Relaxed structures: Fm-3m CdF2(110) on Pca21 Bi2MoO6(120)

5 cells of CdF2(110) on 1 of Bi2MoO6(120), with [001] along [001]; the film is strained by +2.8% and +1.8% in the plane and −2.4% along its normal. The learned potential PET-MAD placed the film on the substrate, for up to three pairs of terminations. DFT then relaxed up to 6 Å on each side of the interface, with the rest of the substrate held and the rest of the film rigid, and the same atoms of each slab alone.

The interface (32 Bi, 50 Cd, 100 F, 16 Mo and 96 O atoms), relaxed in r2SCAN+rVV10:
294
Lattice="5.4732 0 0 0 19.5393 0 0 0 50.4" pbc="T T F"
O 0.156 5.179 6.531
O 3.651 7.038 7.076
Mo 5.077 6.279 7.715
O 0.628 7.691 8.229
O 0.793 13.963 8.389
Bi 0.195 2.268 8.524
O 1.781 5.245 8.704
Bi 2.814 11.96 8.701
O 3.595 3.028 8.792
O 1.574 0.433 8.89
O 1.47 10.358 8.871
O 4.472 0.548 9.01
Bi 2.615 8.443 8.991
O 4.085 10.295 8.958
Bi 0.206 18.336 9.249
O 4.462 5.443 9.267
O 4.035 15.301 9.305
Mo 2.772 4.371 9.781
Mo 5.345 14.275 9.825
O 1.313 3.134 10.321
O 4.475 12.756 10.404
Bi 2.801 0.66 10.638
O 1.829 12.81 10.579
Bi 5.444 10.233 10.653
O 1.533 8.384 10.977
O 4.279 8.361 11.04
O 1.622 18.218 10.959
O 4.364 18.231 11
O 0.659 15.278 11.118
O 4.126 3.127 11.277
O 2.785 5.421 11.261
Bi 0.1 6.636 11.537
O 0.519 1.037 11.575
O 3.263 10.809 11.633
Bi 2.857 16.432 11.569
Mo 2.788 12.482 12.094
Mo 0.075 2.747 12.223
O 3.452 14.115 12.602
O 0.578 4.409 12.776
Bi 2.802 8.713 12.779
Bi 0.033 18.65 12.837
O 0.512 9.777 13.177
O 1.467 12.21 13.214
O 3.339 19.484 13.219
O 2.032 2.37 13.284
O 1.545 6.947 13.303
O 4.35 16.717 13.316
O 4.282 6.89 13.386
O 1.613 16.672 13.381
O 4.769 2.103 13.679
Bi 2.755 5.149 13.662
Bi 0.076 14.911 13.68
O 4.203 11.834 13.77
Mo 2.839 1.269 14.422
Mo 0.102 11.001 14.511
O 1.467 0.436 15.163
Bi 0.018 7.121 15.271
O 2.032 10.167 15.254
Bi 2.813 16.898 15.254
O 1.545 5.38 15.547
O 4.282 5.323 15.631
O 4.769 9.899 15.649
O 1.613 15.092 15.617
O 4.35 15.137 15.552
O 4.203 0.06 15.719
O 0.602 12.325 15.714
O 3.249 2.493 15.756
O 0.602 17.612 15.987
Bi 0.018 3.487 16.117
O 3.249 7.827 16.06
Bi 2.813 13.271 16.104
Mo 2.839 9.52 16.7
Mo 0.102 19.221 16.768
O 0.512 1.376 17.407
Bi 2.755 5.715 17.35
Bi 0.076 15.471 17.363
O 3.339 11.13 17.481
O 0.512 6.71 17.711
O 1.467 9.142 17.748
O 1.545 3.879 17.837
O 3.339 16.417 17.753
O 2.032 18.842 17.818
O 4.282 3.823 17.921
O 1.613 13.605 17.916
O 4.35 13.649 17.85
Bi 2.755 2.081 18.196
Bi 0.076 11.844 18.214
O 4.769 18.575 18.214
O 4.203 8.766 18.304
Mo 0.102 7.933 19.045
Mo 2.839 17.741 18.956
O 1.467 16.908 19.697
Bi 0.018 4.054 19.805
O 2.032 7.099 19.788
Bi 2.813 13.831 19.788
O 1.545 2.312 20.081
O 4.35 12.069 20.086
O 4.332 2.192 20.181
O 4.707 6.908 20.202
O 0.627 9.269 20.224
O 1.595 12.029 20.179
O 4.149 16.42 20.256
O 3.295 18.917 20.277
O 3.334 4.721 20.642
Bi 0.186 0.469 20.719
Bi 2.719 10.106 20.743
O 0.822 14.608 20.73
Mo 2.733 6.402 21.239
Mo 0.063 16.155 21.299
Bi 3.029 2.573 21.947
O 1.225 5.782 21.901
Bi 0.092 12.349 21.865
O 0.643 17.709 21.994
O 2.869 8.046 22.143
O 3.095 13.355 22.269
O 1.64 0.699 22.536
O 4.386 0.713 22.503
O 5.236 3.602 22.474
O 1.473 10.629 22.498
O 4.191 10.683 22.524
O 4.848 15.489 22.789
Bi 2.958 18.413 22.785
O 4.002 5.952 22.877
Bi 0.112 8.875 23.138
Mo 5.439 5.08 23.516
O 2.383 16.006 23.509
O 1.876 4.175 23.839
Mo 2.902 14.295 23.775
O 0.76 6.736 24.187
Bi 0.291 0.532 24.446
Bi 2.874 10.883 24.387
O 1.468 13.654 24.504
O 4.519 18.194 24.529
O 1.741 18.405 24.679
O 1.614 9.2 24.763
Bi 2.68 7.249 24.92
O 4.362 9.422 24.885
O 4.189 13.917 24.936
Bi 0.522 16.532 24.868
O 3.569 2.36 25.04
O 4.869 4.691 25.111
Mo 2.352 3.563 25.473
O 0.966 2.589 25.898
O 2.49 5.325 26.169
Cd 3.508 17.984 26.535
F 2.013 16.236 26.632
F 4.753 15.983 26.759
F 5.444 19.418 26.809
F 3.433 11.568 26.851
F 0.562 7.638 27.024
Cd 4.952 9.675 27.014
F 0.628 11.711 27.009
Cd 4.725 13.515 26.994
F 2.784 0.408 27.088
F 3.328 7.861 27.067
Cd 4.695 5.829 27.198
Cd 4.666 1.873 27.381
F 3.002 3.331 27.409
F 5.442 3.939 27.903
F 3.24 13.757 28.68
Cd 2.057 11.701 28.771
F 0.547 13.868 28.752
F 3.308 17.589 28.758
Cd 1.984 7.813 28.927
F 0.765 9.752 28.872
F 3.497 9.809 28.879
Cd 1.895 15.736 28.901
F 3.32 5.869 28.972
F 0.659 17.593 29.021
F 0.683 1.811 29.072
Cd 1.832 3.958 29.13
F 0.656 6.008 29.124
Cd 1.893 19.488 29.061
F 3.341 1.797 29.248
F 0.612 11.788 30.668
F 3.352 11.804 30.706
Cd 4.69 13.705 30.744
F 3.308 15.61 30.715
F 3.277 3.96 30.84
Cd 4.662 5.907 30.831
F 0.553 7.921 30.835
F 3.317 7.867 30.785
Cd 4.723 9.81 30.776
F 0.547 15.587 30.807
Cd 4.676 17.563 30.751
Cd 4.706 1.93 30.888
F 0.467 3.914 30.899
F 3.287 19.375 30.854
F 0.496 19.511 30.891
Cd 1.947 0.008 32.651
F 0.59 1.964 32.652
F 3.303 1.964 32.65
Cd 1.947 3.916 32.651
F 0.59 5.872 32.652
F 3.303 5.872 32.65
Cd 1.947 7.824 32.651
F 0.59 9.779 32.652
F 3.303 9.779 32.65
Cd 1.947 11.732 32.651
F 0.59 13.687 32.652
F 3.303 13.687 32.65
Cd 1.947 15.64 32.651
F 0.59 17.595 32.652
F 3.303 17.595 32.65
F 0.567 0.01 34.506
F 3.327 0.01 34.507
Cd 4.684 1.962 34.506
F 0.567 3.918 34.506
F 3.327 3.918 34.507
Cd 4.684 5.87 34.506
F 0.567 7.825 34.506
F 3.327 7.825 34.507
Cd 4.684 9.778 34.506
F 0.567 11.733 34.506
F 3.327 11.733 34.507
Cd 4.684 13.686 34.506
F 0.567 15.641 34.506
F 3.327 15.641 34.507
Cd 4.684 17.594 34.506
Cd 1.947 0.008 36.361
F 0.59 1.964 36.362
F 3.303 1.964 36.361
Cd 1.947 3.916 36.361
F 0.59 5.872 36.362
F 3.303 5.872 36.361
Cd 1.947 7.824 36.361
F 0.59 9.779 36.362
F 3.303 9.779 36.361
Cd 1.947 11.732 36.361
F 0.59 13.687 36.362
F 3.303 13.687 36.361
Cd 1.947 15.64 36.361
F 0.59 17.595 36.362
F 3.303 17.595 36.361
F 0.567 0.01 38.216
F 3.327 0.01 38.217
Cd 4.684 1.962 38.216
F 0.567 3.918 38.216
F 3.327 3.918 38.217
Cd 4.684 5.87 38.216
F 0.567 7.825 38.216
F 3.327 7.825 38.217
Cd 4.684 9.778 38.216
F 0.567 11.733 38.216
F 3.327 11.733 38.217
Cd 4.684 13.686 38.216
F 0.567 15.641 38.216
F 3.327 15.641 38.217
Cd 4.684 17.594 38.216
Cd 1.947 0.011 40.034
Cd 1.947 3.919 40.034
Cd 1.947 7.827 40.034
Cd 1.947 11.735 40.034
Cd 1.947 15.643 40.034
F 0.587 1.966 40.069
F 3.307 1.966 40.069
F 0.587 5.873 40.069
F 3.307 5.874 40.069
F 0.587 9.781 40.069
F 3.307 9.782 40.069
F 0.587 13.689 40.069
F 3.307 13.69 40.069
F 0.587 17.597 40.069
F 3.307 17.598 40.069
F 0.535 0.012 41.868
F 3.36 0.009 41.869
F 0.535 3.92 41.868
F 3.36 3.917 41.869
F 0.535 7.828 41.868
F 3.36 7.825 41.869
F 0.535 11.736 41.868
F 3.36 11.733 41.869
F 0.535 15.644 41.868
F 3.36 15.64 41.869
Cd 4.684 1.964 42.006
Cd 4.684 5.872 42.006
Cd 4.684 9.78 42.006
Cd 4.684 13.688 42.006
Cd 4.684 17.596 42.006
Cd 1.946 0.011 43.598
Cd 1.946 3.919 43.598
Cd 1.946 7.827 43.598
Cd 1.946 11.734 43.598
Cd 1.946 15.642 43.598
F 0.673 1.965 43.79
F 3.215 1.96 43.786
F 0.673 5.873 43.79
F 3.215 5.868 43.786
F 0.673 9.781 43.79
F 3.215 9.775 43.786
F 0.673 13.689 43.79
F 3.215 13.683 43.786
F 0.673 17.597 43.79
F 3.215 17.591 43.786

The strained slab of Fm-3m CdF2(110) alone (50 Cd and 100 F atoms), relaxed in r2SCAN+rVV10:
150
Lattice="5.4732 0 0 0 19.5393 0 0 0 30.24" pbc="T T F"
F 0.419 0.013 6.785
F 3.354 0.017 6.784
F 0.419 3.921 6.783
F 3.354 3.925 6.783
F 0.418 7.829 6.785
F 3.353 7.833 6.785
F 0.418 11.737 6.783
F 3.353 11.741 6.783
F 0.419 15.644 6.785
F 3.354 15.648 6.784
Cd 4.623 1.969 6.963
Cd 4.623 5.877 6.962
Cd 4.622 9.785 6.963
Cd 4.623 13.693 6.964
Cd 4.624 17.6 6.961
Cd 1.887 0.015 8.566
Cd 1.886 3.923 8.565
Cd 1.886 7.831 8.567
Cd 1.886 11.738 8.566
Cd 1.887 15.646 8.566
F 0.561 1.968 8.687
F 3.212 1.97 8.686
F 0.561 5.876 8.686
F 3.212 5.878 8.686
F 0.561 9.784 8.686
F 3.212 9.785 8.686
F 0.561 13.691 8.687
F 3.212 13.692 8.687
F 0.561 17.599 8.686
F 3.213 17.6 8.685
F 0.506 0.014 10.482
F 3.265 0.015 10.483
Cd 4.623 1.969 10.521
F 0.507 3.922 10.482
F 3.264 3.923 10.482
Cd 4.622 5.876 10.521
F 0.505 7.83 10.484
F 3.266 7.83 10.483
Cd 4.622 9.784 10.521
F 0.507 11.737 10.482
F 3.264 11.738 10.482
Cd 4.622 13.691 10.522
F 0.506 15.644 10.482
F 3.265 15.645 10.482
Cd 4.623 17.599 10.521
Cd 1.885 0.013 12.337
F 0.529 1.968 12.338
F 3.242 1.968 12.337
Cd 1.885 3.921 12.337
F 0.529 5.876 12.338
F 3.242 5.876 12.337
Cd 1.885 7.829 12.337
F 0.529 9.784 12.338
F 3.242 9.784 12.337
Cd 1.885 11.736 12.337
F 0.529 13.692 12.338
F 3.242 13.692 12.337
Cd 1.885 15.644 12.337
F 0.529 17.6 12.338
F 3.242 17.6 12.337
F 0.505 0.014 14.192
F 3.265 0.014 14.193
Cd 4.622 1.967 14.192
F 0.505 3.922 14.192
F 3.265 3.922 14.193
Cd 4.622 5.875 14.192
F 0.505 7.83 14.192
F 3.265 7.83 14.193
Cd 4.622 9.783 14.192
F 0.505 11.738 14.192
F 3.265 11.738 14.193
Cd 4.622 13.69 14.192
F 0.505 15.646 14.192
F 3.265 15.646 14.193
Cd 4.622 17.598 14.192
Cd 1.885 0.013 16.047
F 0.529 1.968 16.048
F 3.242 1.968 16.047
Cd 1.885 3.921 16.047
F 0.529 5.876 16.048
F 3.242 5.876 16.047
Cd 1.885 7.829 16.047
F 0.529 9.784 16.048
F 3.242 9.784 16.047
Cd 1.885 11.736 16.047
F 0.529 13.692 16.048
F 3.242 13.692 16.047
Cd 1.885 15.644 16.047
F 0.529 17.6 16.048
F 3.242 17.6 16.047
F 0.505 0.014 17.902
F 3.265 0.014 17.904
Cd 4.622 1.967 17.903
F 0.505 3.922 17.902
F 3.265 3.922 17.904
Cd 4.622 5.875 17.903
F 0.505 7.83 17.902
F 3.265 7.83 17.904
Cd 4.622 9.783 17.903
F 0.505 11.738 17.902
F 3.265 11.738 17.904
Cd 4.622 13.69 17.903
F 0.505 15.646 17.902
F 3.265 15.646 17.904
Cd 4.622 17.598 17.903
Cd 1.885 0.015 19.72
Cd 1.885 3.923 19.72
Cd 1.885 7.831 19.72
Cd 1.885 11.739 19.72
Cd 1.885 15.647 19.72
F 0.525 1.97 19.755
F 3.245 1.971 19.756
F 0.525 5.878 19.755
F 3.245 5.878 19.756
F 0.525 9.786 19.755
F 3.245 9.786 19.756
F 0.525 13.694 19.755
F 3.245 13.694 19.756
F 0.525 17.602 19.755
F 3.245 17.602 19.756
F 0.473 0.017 21.554
F 3.299 0.014 21.555
F 0.473 3.925 21.554
F 3.299 3.921 21.555
F 0.473 7.833 21.554
F 3.299 7.829 21.555
F 0.473 11.741 21.554
F 3.299 11.737 21.555
F 0.473 15.648 21.554
F 3.299 15.645 21.555
Cd 4.623 1.969 21.692
Cd 4.623 5.876 21.692
Cd 4.623 9.784 21.692
Cd 4.623 13.692 21.692
Cd 4.623 17.6 21.692
Cd 1.885 0.015 23.285
Cd 1.885 3.923 23.285
Cd 1.885 7.831 23.285
Cd 1.885 11.739 23.285
Cd 1.885 15.647 23.285
F 0.612 1.97 23.476
F 3.153 1.964 23.472
F 0.612 5.878 23.476
F 3.153 5.872 23.472
F 0.612 9.786 23.476
F 3.153 9.78 23.472
F 0.612 13.693 23.476
F 3.153 13.688 23.472
F 0.612 17.601 23.476
F 3.153 17.596 23.472

The interface (32 Bi, 50 Cd, 100 F, 16 Mo and 96 O atoms), relaxed in r2SCAN+rVV10:
294
Lattice="5.4732 0 0 0 19.5393 0 0 0 50.4" pbc="T T F"
O 0.053 4.756 6.589
O 3.949 7.05 6.782
Bi 0.393 9.632 7.253
Mo 5.235 6.16 7.522
O 0.997 7.616 7.501
Bi 0.252 2.236 8.477
O 0.563 13.895 8.462
O 3.712 3.267 8.732
O 1.814 5.393 8.673
O 1.804 10.002 8.667
O 4.542 9.585 8.838
O 1.604 0.465 8.905
O 4.474 0.601 8.991
O 4.536 5.757 9.147
Bi 2.831 8.184 9.242
Bi 0.222 18.354 9.254
O 3.888 15.178 9.554
Mo 2.758 4.421 9.756
Mo 5.296 14.213 9.959
O 1.367 3.258 10.252
Bi 2.857 0.572 10.702
O 1.827 13.014 10.696
Bi 5.406 10.252 10.81
O 4.615 12.747 10.819
O 1.493 8.42 11.041
O 1.609 18.23 10.954
O 4.365 18.286 10.97
O 0.664 15.398 11.12
O 2.952 5.499 11.197
O 4.227 8.393 11.16
O 4.144 3.149 11.273
O 0.559 1.127 11.534
Bi 0.072 6.602 11.634
O 3.229 10.775 11.59
Bi 2.798 16.29 11.552
Mo 2.772 12.544 12.046
Mo 0.07 2.737 12.247
O 3.346 14.204 12.696
O 0.607 4.431 12.759
Bi 0.043 18.538 12.848
Bi 2.738 8.821 12.86
O 0.512 9.777 13.196
O 1.467 12.21 13.233
O 3.339 19.484 13.238
O 2.032 2.37 13.303
O 1.545 6.947 13.322
O 4.35 16.717 13.335
O 4.282 6.89 13.406
O 1.613 16.672 13.401
O 4.769 2.103 13.699
Bi 2.755 5.149 13.681
Bi 0.076 14.911 13.699
O 4.203 11.834 13.789
Mo 2.839 1.269 14.441
Mo 0.102 11.001 14.531
O 1.467 0.436 15.183
Bi 0.018 7.121 15.291
O 2.032 10.167 15.273
Bi 2.813 16.898 15.273
O 1.545 5.38 15.566
O 1.613 15.092 15.636
O 4.35 15.137 15.571
O 4.203 0.06 15.739
O 4.282 5.323 15.65
O 4.769 9.899 15.669
O 0.602 12.325 15.734
O 3.249 2.493 15.776
O 0.602 17.612 16.006
Bi 0.018 3.487 16.137
O 3.249 7.827 16.08
Bi 2.813 13.271 16.124
Mo 2.839 9.52 16.719
Mo 0.102 19.221 16.787
O 0.512 1.376 17.426
Bi 2.755 5.715 17.369
Bi 0.076 15.471 17.383
O 3.339 11.13 17.5
O 0.512 6.71 17.731
O 1.467 9.142 17.768
O 3.339 16.417 17.772
O 2.032 18.842 17.837
O 4.282 3.823 17.94
O 1.545 3.879 17.856
O 1.613 13.605 17.935
O 4.35 13.649 17.87
Bi 2.755 2.081 18.216
Bi 0.076 11.844 18.233
O 4.769 18.575 18.233
O 4.203 8.766 18.324
Mo 2.839 17.741 18.975
Mo 0.102 7.933 19.065
O 1.467 16.908 19.717
Bi 0.018 4.054 19.825
O 2.032 7.099 19.807
Bi 2.813 13.831 19.807
O 4.287 2.24 20.127
O 1.545 2.312 20.101
O 4.35 12.069 20.105
O 4.754 6.841 20.194
O 1.577 12.056 20.201
O 0.611 9.253 20.275
O 4.202 16.455 20.274
O 3.301 18.948 20.285
Bi 0.053 0.376 20.562
O 3.238 4.786 20.718
Bi 2.717 10.19 20.74
O 0.781 14.601 20.854
Mo 2.817 6.488 21.274
Mo 0.015 16.152 21.459
Bi 2.831 2.528 21.859
Bi 0.09 12.392 21.939
O 3.295 8.137 22.011
O 0.529 17.848 21.962
O 0.386 3.741 22.149
O 4.366 0.768 22.336
O 1.58 0.702 22.35
O 1.439 6.2 22.351
O 3.099 13.3 22.445
O 1.502 10.584 22.516
O 4.264 10.642 22.583
Bi 2.71 18.232 22.731
O 4.602 15.591 22.815
O 4.207 5.889 22.916
Bi 5.427 8.829 22.944
O 1.985 15.908 23.268
Mo 0.067 4.895 23.531
Mo 2.637 14.327 23.859
O 2.075 4.111 23.971
Bi 0.109 0.821 24.082
O 4.679 3.721 24.525
Bi 2.823 10.763 24.474
O 1.271 13.382 24.521
O 4.264 18.703 24.516
O 1.553 18.661 24.553
O 1.455 9.024 24.833
O 4.142 9.018 24.754
O 3.212 1.695 24.966
O 0.598 6.021 24.961
Bi 2.668 7.22 25.111
O 3.873 14.244 25.082
Mo 2.715 3.416 25.472
Bi 2.926 19.162 26.019
F 4.55 11.363 26.076
O 1.143 3.047 26.178
O 3.262 4.894 26.379
F 3.275 17.065 26.403
Cd 0.131 13.286 26.633
Cd 0.077 9.422 26.719
F 1.392 15.227 26.743
F 1.658 11.22 26.77
F 0.208 19.126 26.894
F 1.551 7.481 26.979
F 4.18 7.462 26.968
Cd 5.399 16.828 26.981
Cd 5.373 5.476 27.099
F 3.444 2.563 27.339
Cd 0.06 1.731 27.467
F 4.53 14.957 27.768
F 0.196 3.671 28.464
F 4.086 9.486 28.646
F 4.526 12.532 28.6
Cd 2.613 15.286 28.71
F 1.296 9.392 28.791
Cd 2.688 11.307 28.801
F 1.604 13.298 28.759
F 1.343 17.228 28.763
F 1.339 5.767 28.889
Cd 2.752 7.589 28.928
F 4.064 17.314 28.918
F 4.328 0.901 29.012
Cd 2.506 3.771 28.977
F 3.948 5.583 29.004
F 1.626 1.457 29.078
Cd 2.66 19.009 29.218
Cd 5.404 13.21 30.596
F 3.973 15.092 30.628
F 3.937 3.403 30.689
Cd 5.393 5.492 30.738
F 4.101 7.504 30.744
Cd 5.409 9.421 30.703
F 1.272 11.322 30.677
F 1.238 15.213 30.666
Cd 5.408 1.557 30.822
F 1.204 3.544 30.847
F 1.314 7.473 30.77
F 3.997 11.249 30.78
Cd 5.362 17.054 30.76
F 1.171 19.041 30.831
F 4.052 19.007 30.963
F 1.287 1.514 32.602
F 4 1.514 32.601
Cd 2.644 3.467 32.601
F 1.287 5.422 32.602
F 4 5.422 32.601
Cd 2.644 7.375 32.601
F 1.287 9.33 32.602
F 4 9.33 32.601
Cd 2.644 11.282 32.601
F 1.287 13.238 32.602
F 4 13.238 32.601
Cd 2.644 15.19 32.601
F 1.287 17.146 32.602
F 4 17.146 32.601
Cd 2.644 19.098 32.601
Cd 5.38 1.513 34.456
F 1.263 3.468 34.456
F 4.024 3.468 34.457
Cd 5.38 5.421 34.456
F 1.263 7.376 34.456
F 4.024 7.376 34.457
Cd 5.38 9.329 34.456
F 1.263 11.284 34.456
F 4.024 11.284 34.457
Cd 5.38 13.236 34.456
F 1.263 15.192 34.456
F 4.024 15.192 34.457
Cd 5.38 17.144 34.456
F 1.263 19.099 34.456
F 4.024 19.099 34.457
F 1.287 1.514 36.313
F 4 1.514 36.311
Cd 2.644 3.467 36.312
F 1.287 5.422 36.313
F 4 5.422 36.311
Cd 2.644 7.375 36.312
F 1.287 9.33 36.313
F 4 9.33 36.311
Cd 2.644 11.282 36.312
F 1.287 13.238 36.313
F 4 13.238 36.311
Cd 2.644 15.19 36.312
F 1.287 17.146 36.313
F 4 17.146 36.311
Cd 2.644 19.098 36.312
Cd 5.38 1.513 38.167
F 1.263 3.468 38.166
F 4.024 3.468 38.168
Cd 5.38 5.421 38.167
F 1.263 7.376 38.166
F 4.024 7.376 38.168
Cd 5.38 9.329 38.167
F 1.263 11.284 38.166
F 4.024 11.284 38.168
Cd 5.38 13.236 38.167
F 1.263 15.192 38.166
F 4.024 15.192 38.168
Cd 5.38 17.144 38.167
F 1.263 19.099 38.166
F 4.024 19.099 38.168
F 1.284 1.516 40.02
F 4.003 1.517 40.02
Cd 2.644 3.469 39.984
F 1.284 5.424 40.02
F 4.003 5.425 40.02
Cd 2.644 7.377 39.984
F 1.284 9.332 40.02
F 4.003 9.332 40.02
Cd 2.644 11.285 39.984
F 1.284 13.24 40.02
F 4.003 13.24 40.02
Cd 2.644 15.193 39.984
F 1.284 17.148 40.02
F 4.003 17.148 40.02
Cd 2.644 19.101 39.984
F 1.232 3.471 41.818
F 4.057 3.467 41.819
F 1.232 7.379 41.818
F 4.057 7.375 41.819
F 1.232 11.287 41.818
F 4.057 11.283 41.819
F 1.232 15.194 41.818
F 4.057 15.191 41.819
F 1.232 19.102 41.818
F 4.057 19.099 41.819
Cd 5.381 1.515 41.956
Cd 5.381 5.423 41.956
Cd 5.381 9.33 41.956
Cd 5.381 13.238 41.956
Cd 5.381 17.146 41.956
Cd 2.643 3.469 43.549
Cd 2.643 7.377 43.549
Cd 2.643 11.285 43.549
Cd 2.643 15.193 43.549
Cd 2.643 19.101 43.549
F 1.37 1.516 43.74
F 3.912 1.51 43.736
F 1.37 5.424 43.74
F 3.912 5.418 43.736
F 1.37 9.332 43.74
F 3.912 9.326 43.736
F 1.37 13.239 43.74
F 3.912 13.234 43.736
F 1.37 17.147 43.74
F 3.912 17.142 43.736
